Relaxed point defects in LuIn3O6 (I212121)

Each is one defect in a periodic cell, named by the atoms that it adds and removes. Nearby atoms may have rearranged, and its site needn't be the most stable one. Unless it was free, the lattice is the bulk crystal's, which may come from another functional.

O in place of one In atom (In23Lu8O49, charge -2, atomic moments summing to 0.9 μB), loosely relaxed in r2SCAN:
80
Lattice="0 0 -10.2104 0 10.2125 0 10.2207 0 0" pbc="T T T"
In 7.65 0.367 -10.185
In 2.498 4.726 -10.174
Lu 7.667 5.465 -10.181
In 5.089 2.625 -9.887
In 10.208 7.658 -9.859
O 3.845 1.033 -9.507
O 0.929 3.717 -9.119
O 6.739 3.869 -9.064
O 1.553 6.366 -9.103
O 8.619 8.993 -9.104
O 9.113 1.544 -8.98
O 6.202 6.693 -8.994
O 3.927 8.514 -9.034
O 3.984 4.148 -8.859
O 6.395 1.117 -8.603
O 9 6.248 -8.6
O 1.176 9.118 -8.649
Lu 4.736 10.169 -7.847
Lu 5.394 5.086 -7.654
In 2.494 7.642 -7.654
In 9.842 10.199 -7.657
In 7.653 2.534 -7.642
In 0.356 5.059 -7.639
In 7.649 7.661 -7.645
O 3.552 1.656 -6.798
O 8.932 3.978 -6.704
O 3.835 6.23 -6.661
O 6.312 9.071 -6.718
O 1.059 0.929 -6.476
O 6.15 3.54 -6.259
O 1.061 6.749 -6.329
O 9.053 8.655 -6.309
O 3.498 8.979 -6.274
O 8.593 1.221 -6.193
O 6.657 6.361 -6.195
O 4.66 1.186 -6.011
O 1.362 4.029 -6.047
In 0.02 2.561 -5.461
In 5.07 7.683 -5.478
Lu 2.56 0.339 -5.109
Lu 7.66 4.779 -5.119
In 2.511 5.46 -5.12
In 7.592 9.884 -5.13
In 10.193 7.696 -4.784
In 5.179 2.667 -4.565
O 3.548 3.926 -4.009
O 8.626 6.373 -3.997
O 1.56 9.004 -4.011
O 6.702 1.226 -3.919
O 1.126 1.604 -3.854
O 9.09 3.524 -3.886
O 3.984 6.695 -3.917
O 6.167 8.682 -3.906
O 1.203 6.27 -3.552
O 8.937 9.126 -3.554
O 3.894 1.176 -3.474
O 6.358 4.058 -3.44
Lu 0.309 0.024 -2.567
Lu 9.869 5.117 -2.563
In 2.531 7.642 -2.583
In 7.629 7.702 -2.57
In 5.435 0.036 -2.5
In 2.54 2.588 -2.529
In 7.692 2.55 -2.508
In 4.721 5.151 -2.541
O 1.237 4.012 -1.633
O 6.296 6.263 -1.586
O 3.881 9.054 -1.642
O 8.975 1.115 -1.534
O 4.009 3.547 -1.298
O 1.054 8.617 -1.266
O 6.25 1.61 -1.194
O 9.082 6.71 -1.22
O 1.52 1.242 -1.11
O 8.639 3.893 -1.114
O 3.48 6.311 -1.143
O 6.653 9.022 -1.104
In 5.066 7.625 -0.361
In 10.207 2.567 -0.306
Lu 2.523 9.856 -0.049

O in place of one In atom (In23Lu8O49, charge -4, atomic moments summing to 0.9 μB), loosely relaxed in r2SCAN:
80
Lattice="0 0 -10.2104 0 10.2125 0 10.2207 0 0" pbc="T T T"
In 7.688 0.304 -10.166
In 2.619 4.722 -10.176
Lu 2.584 9.845 -10.173
In 5.088 2.483 -9.88
Lu 7.779 5.397 -9.948
In 0.066 7.701 -9.898
O 6.591 3.733 -9.215
O 3.562 1.198 -9.076
O 1.738 6.311 -9.096
O 9.133 1.554 -9.028
O 1.146 3.523 -9.028
O 4.048 8.622 -8.971
O 8.648 8.982 -9.038
O 6.244 6.688 -8.924
O 6.342 1.046 -8.661
O 9.333 6.372 -8.682
O 3.921 3.943 -8.626
O 1.227 9.046 -8.645
In 7.703 2.532 -7.676
In 9.867 0.012 -7.602
In 2.528 2.533 -7.627
Lu 5.539 5.034 -7.559
In 0.452 5.072 -7.623
In 2.578 7.635 -7.616
Lu 4.806 10.192 -7.597
O 7.78 5.085 -7.498
In 7.745 7.478 -7.497
O 1.371 0.922 -6.865
O 9.23 3.796 -6.687
O 3.905 6.231 -6.666
O 6.355 9.01 -6.655
O 8.445 1.03 -6.398
O 1.81 4.01 -6.36
O 4.034 1.55 -6.268
O 6.223 3.382 -6.257
O 1.14 6.697 -6.274
O 9.143 8.558 -6.265
O 3.529 8.971 -6.166
O 6.531 6.356 -5.899
In 5.06 7.683 -5.382
Lu 7.797 4.659 -5.201
Lu 2.455 0.418 -5.116
In 2.593 5.423 -5.098
In 7.673 9.842 -5.108
In 5.134 2.507 -4.694
In 0.032 7.633 -4.717
O 8.691 6.324 -4.005
O 1.592 8.946 -3.982
O 6.715 1.163 -3.936
O 3.566 3.89 -3.947
O 1.196 1.514 -3.766
O 4.005 6.654 -3.841
O 6.218 8.635 -3.842
O 9.022 3.575 -3.745
O 3.947 1.105 -3.472
O 6.311 3.95 -3.497
O 1.268 6.188 -3.505
O 8.981 9.072 -3.51
Lu 0.346 0.028 -2.563
In 7.668 7.605 -2.553
In 7.691 2.545 -2.516
In 2.543 2.557 -2.549
In 4.821 5.077 -2.524
Lu 9.867 5.056 -2.532
In 2.585 7.617 -2.549
In 5.488 10.192 -2.525
O 3.939 9.047 -1.553
O 8.986 1.087 -1.532
O 1.273 3.992 -1.537
O 6.371 6.172 -1.491
O 6.238 1.524 -1.202
O 4.008 3.493 -1.212
O 9.103 6.685 -1.193
O 1.158 8.623 -1.238
O 3.591 6.289 -1.102
O 6.71 8.966 -1.093
O 1.587 1.213 -1.03
O 8.695 3.863 -0.982
In 0.029 2.535 -0.317
In 5.165 7.618 -0.296

Lu in place of one O atom (In24Lu9O47, charge +1), loosely relaxed in r2SCAN:
80
Lattice="0 0 -10.2104 0 10.2125 0 10.2207 0 0" pbc="T T T"
In 7.658 0.365 -10.19
In 2.547 4.748 -10.175
Lu 7.713 5.401 -10.202
In 5.104 2.602 -9.787
In 0.046 7.644 -9.786
O 8.63 8.98 -9.173
O 3.515 1.251 -9.127
O 6.699 3.897 -9.07
O 1.626 6.322 -9.079
O 9.113 1.564 -9.001
O 1.093 3.534 -9.006
O 6.286 6.632 -8.967
O 3.926 8.692 -8.963
O 6.344 1.16 -8.653
O 3.858 4.007 -8.611
O 9.043 6.206 -8.632
O 1.2 9.108 -8.623
In 9.866 0.021 -7.679
Lu 4.757 0.068 -7.667
In 2.518 2.56 -7.678
In 7.689 2.553 -7.669
In 0.348 5.078 -7.661
In 7.752 7.661 -7.671
Lu 5.456 5.086 -7.611
In 2.517 7.656 -7.604
O 6.429 9.172 -6.848
O 1.193 1.12 -6.702
O 9.012 3.987 -6.687
O 3.908 6.272 -6.636
O 9.14 8.658 -6.363
O 3.975 1.598 -6.323
O 6.234 3.52 -6.302
O 6.77 6.328 -6.305
O 1.104 6.644 -6.336
O 3.503 9.024 -6.291
O 8.627 1.219 -6.234
O 1.576 3.881 -6.234
In 5.211 7.774 -5.618
In 10.211 2.546 -5.489
In 7.632 9.884 -5.186
Lu 2.525 0.32 -5.122
Lu 7.673 4.794 -5.102
In 2.571 5.42 -5.15
In 5.093 2.557 -4.807
In 0 7.651 -4.847
O 6.622 1.137 -3.967
O 3.523 3.877 -4.001
O 8.67 6.381 -3.951
O 1.551 8.928 -3.98
O 1.073 1.587 -3.915
O 9.106 3.499 -3.925
O 3.922 6.567 -3.789
O 8.976 9.182 -3.662
O 1.202 6.135 -3.624
O 3.825 1.192 -3.526
O 6.325 3.93 -3.514
Lu 5.267 7.766 -2.784
Lu 0.33 0.04 -2.586
In 7.724 2.516 -2.584
In 2.471 2.594 -2.573
Lu 9.899 5.018 -2.589
In 4.749 4.864 -2.482
In 2.291 7.501 -2.48
In 5.339 0.43 -2.356
In 8.136 7.778 -2.355
O 6.358 6.288 -1.677
O 3.882 9.018 -1.703
O 8.959 1.074 -1.565
O 1.252 4.01 -1.546
O 6.555 9.018 -1.284
O 3.942 3.448 -1.163
O 1.037 8.646 -1.204
O 1.545 1.24 -1.131
O 6.299 1.75 -1.12
O 8.657 3.836 -1.126
O 3.626 6.321 -1.09
O 9.294 6.567 -1.14
In 10.211 2.543 -0.317
In 5.071 7.623 -0.026
Lu 2.506 9.893 0

Lu in place of one O atom (In24Lu9O47, charge +3), loosely relaxed in r2SCAN:
80
Lattice="0 0 -10.2104 0 10.2125 0 10.2207 0 0" pbc="T T T"
In 7.704 0.365 -10.208
Lu 7.731 5.553 -10.197
Lu 2.649 9.887 -10.203
In 5.15 2.614 -9.863
In 0.06 7.716 -9.835
O 3.611 1.289 -9.16
O 6.771 3.903 -9.138
O 1.635 6.378 -9.141
O 8.714 9.051 -9.112
O 9.174 1.59 -9.036
O 1.163 3.58 -9.044
O 6.259 6.725 -9.026
O 4.056 8.657 -9.024
O 3.941 4.057 -8.765
O 6.429 1.154 -8.635
O 9.079 6.275 -8.646
O 1.274 9.176 -8.589
In 2.671 2.622 -7.785
In 0.413 5.18 -7.771
Lu 4.821 0.023 -7.715
In 7.771 2.573 -7.675
Lu 5.509 5.134 -7.702
In 2.605 7.687 -7.687
In 7.733 7.668 -7.718
In 9.949 0.068 -7.641
O 6.318 8.996 -6.809
O 1.271 1.329 -6.686
O 9.199 4.008 -6.661
O 3.911 6.245 -6.725
O 4.059 1.57 -6.389
O 1.145 6.67 -6.353
O 9.151 8.649 -6.362
O 6.31 3.536 -6.345
O 6.747 6.35 -6.255
O 3.562 8.994 -6.211
O 8.673 1.196 -6.113
Lu 0.567 2.979 -5.48
In 5.111 7.613 -5.501
In 7.539 9.676 -5.309
Lu 7.732 4.801 -5.157
In 2.581 5.528 -5.187
Lu 2.581 0.357 -5.131
In 5.118 2.542 -4.872
In 0.061 7.701 -4.822
O 2.676 3.513 -4.576
O 6.787 1.254 -3.97
O 8.695 6.421 -4.018
O 6.206 8.644 -3.965
O 1.627 8.981 -3.956
O 0.892 1.447 -3.898
In 8.938 1.392 -3.945
O 9.144 3.534 -3.894
O 4.053 6.525 -3.944
O 3.948 1.207 -3.567
O 6.171 4.018 -3.606
O 1.287 6.268 -3.579
O 8.988 9.311 -3.623
In 5.48 0.02 -2.593
In 2.55 2.575 -2.562
In 2.656 7.62 -2.591
In 7.709 7.749 -2.6
In 4.85 5.228 -2.47
Lu 9.937 5.212 -2.543
Lu 0.465 10.027 -2.396
In 7.328 2.889 -2.22
O 8.97 1.232 -1.723
O 1.263 4.008 -1.591
O 6.423 6.291 -1.618
O 3.958 9.104 -1.648
O 4.061 3.584 -1.358
O 6.17 1.561 -1.165
O 9.173 6.802 -1.242
O 6.746 9.067 -1.177
O 1.591 1.222 -1.142
O 8.692 3.966 -1.103
O 3.627 6.369 -1.112
O 1.27 8.539 -1.146
In 0.045 2.583 -0.375
In 5.186 7.73 -0.356
In 2.589 4.824 -0.063

Lu in place of one O atom (In24Lu9O47, charge +5), loosely relaxed in r2SCAN:
80
Lattice="0 0 -10.2104 0 10.2125 0 10.2207 0 0" pbc="T T T"
Lu 7.749 5.399 -10.192
Lu 2.365 9.668 -10.033
In 10.214 7.562 -9.852
In 5.331 2.648 -9.686
O 3.623 1.175 -9.305
O 9.146 1.5 -9.08
O 1.165 3.48 -9.086
O 1.645 6.243 -9.149
O 8.604 8.942 -9.148
O 6.815 3.892 -9.014
O 6.245 6.669 -8.99
O 3.974 8.528 -9.02
O 6.423 1.082 -8.655
O 3.931 3.965 -8.668
O 9.05 6.199 -8.615
O 1.117 8.891 -8.523
In 2.579 2.511 -7.758
In 7.775 2.506 -7.696
In 0.363 5.018 -7.75
Lu 4.827 10.156 -7.715
In 9.872 10.176 -7.74
Lu 5.485 5.094 -7.62
In 2.542 7.523 -7.641
In 7.72 7.631 -7.647
O 1.256 1.059 -6.824
O 9.052 3.96 -6.735
O 3.877 6.153 -6.538
O 6.37 9.097 -6.532
O 4.026 1.524 -6.382
O 1.065 6.569 -6.367
O 9.162 8.63 -6.351
O 8.729 1.205 -6.309
O 6.273 3.473 -6.346
O 1.61 3.777 -6.277
O 3.524 8.927 -6.323
O 6.71 6.338 -6.201
In 0.002 2.523 -5.563
In 5.103 7.63 -5.617
Lu 2.531 0.283 -5.224
In 2.434 5.366 -5.23
In 7.845 9.92 -5.231
Lu 7.716 4.705 -5.135
In 5.164 2.496 -4.843
In 0.023 7.607 -4.829
O 6.658 0.997 -4.067
O 1.059 1.516 -4.007
O 3.652 4.099 -4.041
O 8.714 6.304 -4.014
O 1.548 8.937 -4.029
O 9.151 3.45 -3.928
O 1.408 6.187 -3.572
O 4.805 7.838 -3.606
O 8.849 9.036 -3.566
O 3.86 1.213 -3.498
O 6.346 3.832 -3.537
In 2.271 2.869 -3.019
Lu 5.491 9.783 -2.863
In 7.666 2.435 -2.583
Lu 9.916 5.049 -2.597
In 2.62 7.709 -2.597
Lu 0.318 10.15 -2.581
In 4.916 4.989 -2.487
In 7.825 7.508 -2.481
O 8.952 1.049 -1.599
O 1.271 3.965 -1.607
O 6.403 6.145 -1.579
O 3.848 9.329 -1.473
In 3.828 1.316 -1.324
O 3.624 6.297 -1.298
O 6.701 8.887 -1.293
O 1.668 1.181 -1.204
O 6.033 1.441 -1.234
O 4.033 3.444 -1.212
O 8.66 3.8 -1.165
O 9.215 6.581 -1.213
O 1.096 8.571 -1.227
In 0.009 2.507 -0.379
In 5.15 7.601 -0.343
In 7.653 0.261 -0.054
In 2.602 4.727 -0.053

Lu in place of one O atom (In24Lu9O47, charge -1), relaxed in r2SCAN:
80
Lattice="0 0 -10.2104 0 10.2125 0 10.2207 0 0" pbc="T T T"
In 7.698 0.353 -10.146
In 5.168 2.619 -9.92
In 10.205 7.732 -9.868
O 3.658 1.252 -9.258
O 0.905 3.833 -9.168
O 6.701 3.9 -9.133
O 1.575 6.429 -9.149
O 6.228 6.708 -9.002
O 4.044 8.668 -9.008
O 8.674 9.057 -9.05
O 9.176 1.589 -8.935
O 3.888 4.13 -8.867
O 9.008 6.333 -8.653
O 1.225 9.154 -8.651
O 6.358 1.144 -8.644
In 2.426 2.648 -8.113
In 7.641 2.579 -7.714
Lu 5.409 5.111 -7.691
In 2.554 7.69 -7.711
In 7.659 7.725 -7.66
Lu 4.763 0.064 -7.643
In 0.282 5.2 -7.643
In 9.963 0.031 -7.546
O 8.795 4.197 -6.808
O 3.892 6.302 -6.788
O 6.333 9.123 -6.686
O 1.015 6.832 -6.408
O 1.302 0.603 -6.279
O 8.496 1.22 -6.264
O 6.154 3.523 -6.314
O 9.064 8.663 -6.289
O 3.624 8.878 -6.264
O 6.673 6.367 -6.249
O 4.089 1.437 -6.074
In 9.908 2.67 -5.543
In 5.132 7.61 -5.471
Lu 2.382 2.666 -5.355
In 2.443 5.516 -5.273
Lu 7.583 4.815 -5.094
In 7.645 9.841 -5.112
Lu 2.711 10.144 -4.913
In 10.163 7.672 -4.764
In 5.31 2.447 -4.659
O 8.62 6.358 -4.003
O 3.951 6.613 -3.969
O 6.798 1.147 -3.887
O 3.614 3.712 -3.95
O 6.204 8.608 -3.898
O 1.492 8.858 -3.871
O 8.954 3.532 -3.835
O 1.377 1.546 -3.735
O 1.188 6.247 -3.551
O 6.311 3.982 -3.475
O 8.965 9.132 -3.518
O 4.007 1.052 -3.384
In 4.754 5.118 -2.612
Lu 9.889 5.085 -2.586
In 7.676 7.682 -2.557
Lu 0.336 0.032 -2.527
In 7.651 2.551 -2.461
In 2.525 7.563 -2.537
In 5.527 10.152 -2.482
In 2.698 2.45 -2.304
O 1.28 3.976 -1.638
O 6.318 6.248 -1.612
O 3.912 9.019 -1.617
O 8.986 1.123 -1.511
O 6.255 1.551 -1.174
O 4.08 3.597 -1.238
O 3.568 6.328 -1.159
O 9.139 6.703 -1.241
O 1.109 8.654 -1.212
O 8.644 3.901 -1.09
O 6.728 8.992 -1.071
O 1.523 1.243 -0.953
In 10.167 2.584 -0.336
In 5.124 7.654 -0.34
In 2.493 4.886 -0.089
Lu 7.683 5.505 -0.005
Lu 2.59 9.835 -0.012

Lu in place of one O atom (In24Lu9O47, charge +2, atomic moments summing to 0.7 μB), loosely relaxed in r2SCAN:
80
Lattice="0 0 -10.2104 0 10.2125 0 10.2207 0 0" pbc="T T T"
In 7.666 0.366 -10.191
In 2.551 4.748 -10.18
Lu 7.72 5.401 -10.192
Lu 2.498 9.9 -10.198
In 5.105 2.591 -9.788
In 0.038 7.648 -9.787
O 8.616 8.979 -9.168
O 3.525 1.247 -9.117
O 6.696 3.887 -9.076
O 1.625 6.325 -9.092
O 9.117 1.563 -9.004
O 1.096 3.537 -9.008
O 6.287 6.634 -8.959
O 3.929 8.693 -8.953
O 6.351 1.139 -8.648
O 3.859 4.003 -8.62
O 9.041 6.214 -8.625
O 1.192 9.105 -8.621
In 9.867 0.025 -7.679
In 2.519 2.561 -7.68
In 7.692 2.55 -7.674
In 0.348 5.077 -7.666
In 7.747 7.664 -7.651
Lu 4.762 0.068 -7.649
Lu 5.455 5.071 -7.613
In 2.504 7.656 -7.607
O 6.412 9.152 -6.773
O 1.197 1.121 -6.706
O 9.011 3.989 -6.693
O 3.889 6.255 -6.66
O 9.141 8.669 -6.357
O 3.973 1.599 -6.319
O 6.238 3.515 -6.302
O 6.745 6.337 -6.28
O 1.097 6.644 -6.34
O 3.506 9.008 -6.274
O 8.635 1.226 -6.235
O 1.574 3.88 -6.24
In 5.166 7.73 -5.626
In 10.215 2.551 -5.49
In 2.559 5.416 -5.159
In 7.655 9.902 -5.179
Lu 2.524 0.328 -5.123
Lu 7.676 4.785 -5.105
In 0.005 7.654 -4.851
In 5.092 2.56 -4.808
O 6.631 1.142 -3.969
O 3.525 3.893 -4
O 8.683 6.377 -3.965
O 1.545 8.935 -3.983
O 1.078 1.593 -3.914
O 9.107 3.498 -3.922
O 3.955 6.612 -3.851
O 1.215 6.14 -3.619
O 8.969 9.173 -3.642
O 3.828 1.201 -3.522
O 6.329 3.923 -3.511
Lu 5.25 7.765 -2.746
Lu 0.333 0.048 -2.584
In 7.725 2.519 -2.576
In 2.475 2.6 -2.571
Lu 9.902 5.019 -2.588
In 4.755 4.863 -2.495
In 2.286 7.523 -2.49
In 5.35 0.419 -2.386
In 8.115 7.749 -2.391
O 6.363 6.288 -1.677
O 3.893 9.043 -1.681
O 8.958 1.074 -1.563
O 1.257 4.014 -1.546
O 6.576 9.005 -1.311
O 3.956 3.456 -1.165
O 1.039 8.648 -1.202
O 1.547 1.246 -1.128
O 6.289 1.72 -1.122
O 8.663 3.839 -1.124
O 3.627 6.328 -1.13
O 9.274 6.587 -1.149
In 10.215 2.546 -0.316
In 5.057 7.608 -0.009

Lu in place of one O atom (In24Lu9O47, charge +4, atomic moments summing to 0.7 μB), loosely relaxed in r2SCAN:
80
Lattice="0 0 -10.2104 0 10.2125 0 10.2207 0 0" pbc="T T T"
Lu 2.648 9.87 -10.206
In 5.165 2.614 -9.876
In 0.045 7.735 -9.846
O 3.649 1.259 -9.198
O 6.763 3.908 -9.146
O 1.616 6.371 -9.143
O 8.711 9.069 -9.106
O 9.188 1.598 -9.028
O 1.177 3.58 -8.963
O 6.242 6.726 -9.023
O 4.048 8.641 -9.02
O 3.926 4.027 -8.73
O 9.045 6.311 -8.671
O 6.44 1.156 -8.637
O 1.274 9.157 -8.577
In 2.695 2.533 -7.829
In 0.344 5.209 -7.828
Lu 4.834 0.006 -7.726
In 7.781 2.575 -7.689
Lu 5.506 5.133 -7.7
In 2.6 7.664 -7.684
In 7.716 7.683 -7.725
In 9.953 0.065 -7.643
O 6.326 9.006 -6.8
O 1.295 1.337 -6.711
O 9.218 4.044 -6.667
O 3.895 6.221 -6.702
O 4.069 1.574 -6.399
O 6.345 3.533 -6.357
O 9.171 8.638 -6.365
O 6.737 6.356 -6.256
O 1.131 6.559 -6.344
O 3.557 8.983 -6.216
O 8.715 1.213 -6.095
Lu 0.501 2.939 -5.478
In 5.117 7.62 -5.495
In 7.564 9.664 -5.308
Lu 7.735 4.82 -5.151
Lu 2.582 0.36 -5.137
In 2.603 5.585 -5.117
In 5.211 2.491 -4.9
In 0.067 7.689 -4.822
O 2.478 3.563 -4.698
O 6.784 1.227 -3.985
O 8.707 6.422 -4.014
O 6.208 8.654 -3.965
O 1.631 8.974 -3.968
O 0.878 1.431 -3.906
In 8.92 1.369 -3.905
O 9.116 3.518 -3.879
O 4.079 6.544 -3.914
O 3.941 1.269 -3.589
O 6.167 4.009 -3.612
O 8.992 9.309 -3.62
O 1.293 6.287 -3.55
In 5.476 0.033 -2.593
In 2.53 2.589 -2.584
In 2.666 7.632 -2.573
In 7.707 7.758 -2.602
In 4.859 5.222 -2.454
Lu 9.941 5.216 -2.532
Lu 0.473 10.022 -2.395
In 7.351 2.92 -2.207
O 8.977 1.233 -1.707
O 3.957 9.122 -1.655
O 1.269 4.007 -1.562
O 6.425 6.298 -1.628
O 4.044 3.585 -1.359
O 6.182 1.575 -1.185
O 9.169 6.81 -1.248
O 6.74 9.075 -1.177
O 1.597 1.228 -1.142
O 8.72 3.975 -1.074
O 3.632 6.371 -1.098
O 1.272 8.537 -1.145
In 0.061 2.581 -0.355
In 5.188 7.739 -0.358
In 7.706 0.371 -0.004
In 2.604 4.824 -0.046
Lu 7.711 5.566 0

In in place of one O atom (In25Lu8O47, charge +1), loosely relaxed in r2SCAN:
80
Lattice="0 0 -10.2104 0 10.2125 0 10.2207 0 0" pbc="T T T"
In 7.705 0.386 -10.179
In 2.549 4.739 -10.195
In 5.109 2.589 -9.811
In 0.04 7.663 -9.809
O 3.542 1.224 -9.131
O 6.71 3.899 -9.1
O 1.581 6.312 -9.106
O 8.653 8.996 -9.125
O 9.139 1.585 -9.004
O 1.11 3.532 -9.013
O 6.241 6.675 -8.999
O 3.992 8.65 -9.005
O 1.226 9.125 -8.665
O 6.375 1.151 -8.626
O 3.872 3.974 -8.638
O 9.007 6.217 -8.64
Lu 4.785 0.048 -7.685
In 9.906 0.031 -7.69
In 2.536 2.546 -7.687
In 7.708 2.58 -7.678
In 0.335 5.085 -7.681
Lu 5.468 5.061 -7.671
In 2.492 7.645 -7.68
In 7.728 7.683 -7.667
O 1.224 1.113 -6.697
O 9.01 4.015 -6.68
O 3.841 6.193 -6.724
O 6.381 9.142 -6.646
O 1.097 6.655 -6.35
O 9.139 8.682 -6.356
O 8.673 1.261 -6.252
O 4.006 1.571 -6.329
O 6.24 3.534 -6.309
O 1.576 3.878 -6.257
O 6.712 6.345 -6.296
O 3.496 8.98 -6.313
In 5.061 7.633 -5.759
In 0.019 2.57 -5.481
In 2.537 5.404 -5.15
In 7.724 9.962 -5.184
Lu 2.552 0.322 -5.12
Lu 7.67 4.809 -5.094
In 5.108 2.56 -4.801
In 0.01 7.659 -4.842
O 6.646 1.124 -3.957
O 3.534 3.887 -4.015
O 1.565 8.942 -3.997
O 1.108 1.59 -3.921
O 9.113 3.521 -3.925
O 8.662 6.405 -3.947
O 3.968 6.607 -3.841
O 1.221 6.164 -3.615
O 8.973 9.196 -3.639
O 3.867 1.171 -3.516
O 6.326 3.951 -3.511
In 5.489 7.956 -3.18
Lu 0.362 0.045 -2.583
In 7.729 2.549 -2.573
In 2.517 2.592 -2.572
Lu 9.909 5.048 -2.586
In 4.74 4.963 -2.511
In 2.398 7.527 -2.518
In 5.378 0.386 -2.33
In 8.098 7.816 -2.336
O 6.289 6.393 -1.725
O 3.977 8.959 -1.737
O 8.996 1.112 -1.576
O 1.254 3.992 -1.569
O 3.985 3.473 -1.195
O 9.259 6.604 -1.152
O 1.085 8.631 -1.233
O 6.657 9.078 -1.164
O 1.589 1.228 -1.135
O 6.321 1.746 -1.12
O 8.663 3.876 -1.122
O 3.555 6.279 -1.1
In 0.014 2.552 -0.34
In 5.086 7.627 -0.227
Lu 7.682 5.446 -0.013
Lu 2.56 9.863 -0.033

In in place of one O atom (In25Lu8O47, charge +3), loosely relaxed in r2SCAN:
80
Lattice="0 0 -10.2104 0 10.2125 0 10.2207 0 0" pbc="T T T"
In 7.709 0.39 -10.176
In 2.558 4.741 -10.2
Lu 7.701 5.436 -10.2
In 5.109 2.587 -9.805
In 0.038 7.662 -9.804
O 3.552 1.222 -9.127
O 6.709 3.884 -9.101
O 1.585 6.311 -9.118
O 8.641 8.995 -9.123
O 9.143 1.579 -9.003
O 1.109 3.534 -9.018
O 6.249 6.674 -8.999
O 3.992 8.649 -9.006
O 1.214 9.117 -8.653
O 6.378 1.124 -8.626
O 3.868 3.975 -8.645
O 9.012 6.228 -8.625
Lu 4.781 0.046 -7.668
In 9.897 0.031 -7.683
In 2.531 2.55 -7.694
In 7.709 2.566 -7.68
Lu 5.465 5.044 -7.671
In 0.338 5.078 -7.686
In 2.486 7.639 -7.683
In 7.719 7.681 -7.646
O 3.812 6.162 -6.756
O 1.219 1.116 -6.707
O 9.008 4.007 -6.691
O 6.361 9.112 -6.594
O 1.087 6.655 -6.355
O 4 1.579 -6.322
O 6.246 3.521 -6.305
O 1.572 3.874 -6.262
O 6.687 6.347 -6.265
O 9.133 8.683 -6.343
O 3.493 8.967 -6.296
O 8.669 1.252 -6.247
In 5.024 7.593 -5.799
In 0.016 2.569 -5.486
In 2.524 5.4 -5.171
In 7.723 9.959 -5.175
Lu 2.545 0.336 -5.125
Lu 7.675 4.793 -5.099
In 5.106 2.568 -4.798
In 0.014 7.658 -4.839
O 3.539 3.921 -4.01
O 8.672 6.403 -3.952
O 1.557 8.946 -3.996
O 6.654 1.129 -3.946
O 1.113 1.6 -3.922
O 9.118 3.52 -3.921
O 4.024 6.673 -3.924
O 1.245 6.166 -3.615
O 8.953 9.182 -3.607
O 3.869 1.19 -3.507
O 6.328 3.943 -3.5
In 5.482 7.981 -3.149
Lu 0.362 0.055 -2.581
In 7.731 2.549 -2.562
In 2.517 2.609 -2.569
Lu 9.92 5.046 -2.582
In 4.75 4.978 -2.531
In 2.402 7.548 -2.535
In 8.089 7.771 -2.362
In 5.381 0.402 -2.347
O 6.29 6.422 -1.744
O 4.006 8.975 -1.73
O 8.989 1.105 -1.567
O 1.262 4.002 -1.562
O 4.004 3.49 -1.198
O 1.087 8.632 -1.228
O 6.679 9.067 -1.198
O 1.592 1.235 -1.133
O 6.31 1.72 -1.111
O 8.67 3.873 -1.122
O 3.564 6.291 -1.147
O 9.244 6.619 -1.146
In 0.018 2.553 -0.336
In 5.088 7.62 -0.216
Lu 2.543 9.866 -0.014

In in place of one O atom (In25Lu8O47, charge +5), loosely relaxed in r2SCAN:
80
Lattice="0 0 -10.2104 0 10.2125 0 10.2207 0 0" pbc="T T T"
In 7.719 0.419 -10.186
In 2.51 4.689 -10.207
Lu 7.714 5.422 -10.181
Lu 2.525 9.897 -10.209
In 4.745 7.256 -10.128
In 5.115 2.572 -9.777
In 0.034 7.661 -9.803
O 8.53 8.958 -9.233
O 3.559 1.22 -9.106
O 6.695 3.877 -9.086
O 1.643 6.332 -9.143
O 9.145 1.577 -9.026
O 1.087 3.534 -9.027
O 6.225 6.642 -8.9
O 3.931 8.642 -8.928
O 3.864 4.004 -8.665
O 1.166 9.112 -8.662
O 6.398 1.101 -8.607
O 9.021 6.262 -8.619
In 9.892 0.058 -7.715
In 2.527 2.553 -7.71
In 7.722 2.578 -7.693
In 0.328 5.079 -7.714
Lu 4.792 0.056 -7.641
Lu 5.457 4.999 -7.599
In 2.423 7.67 -7.621
In 7.712 7.689 -7.633
O 1.219 1.122 -6.739
O 9.007 4.03 -6.708
O 3.793 6.153 -6.718
O 6.328 9.125 -6.45
O 1.056 6.63 -6.367
O 9.13 8.719 -6.414
O 8.69 1.288 -6.273
O 4 1.605 -6.334
O 6.284 3.509 -6.283
O 1.57 3.868 -6.287
O 3.484 8.977 -6.274
O 6.692 6.366 -6.223
In 5.015 7.597 -5.794
In 0.02 2.586 -5.51
Lu 2.526 0.361 -5.161
In 2.502 5.372 -5.197
In 7.764 10.03 -5.188
Lu 7.704 4.796 -5.102
In 0.03 7.701 -4.91
In 5.117 2.567 -4.819
O 6.606 1.119 -3.973
O 3.586 3.989 -4.008
O 8.706 6.436 -3.972
O 1.569 8.962 -4.02
O 1.12 1.64 -3.944
O 9.129 3.516 -3.93
O 4.265 6.886 -3.941
O 9.05 9.226 -3.721
O 1.302 6.168 -3.635
O 3.832 1.217 -3.54
O 6.365 3.909 -3.5
Lu 0.384 0.106 -2.606
In 7.748 2.527 -2.576
In 2.506 2.625 -2.591
Lu 9.943 5.029 -2.605
In 2.345 7.61 -2.558
In 5.425 7.822 -2.629
In 4.815 4.86 -2.484
In 5.309 0.474 -2.371
In 8.325 7.818 -2.412
O 6.793 9.131 -1.861
O 8.984 1.089 -1.586
O 1.264 3.995 -1.577
O 3.999 9.019 -1.605
O 6.258 6.273 -1.517
O 3.498 6.25 -1.269
O 3.997 3.437 -1.181
O 1.052 8.657 -1.243
O 1.594 1.257 -1.134
O 6.316 1.671 -1.08
O 8.673 3.866 -1.133
O 9.284 6.58 -1.146
In 0.009 2.552 -0.353
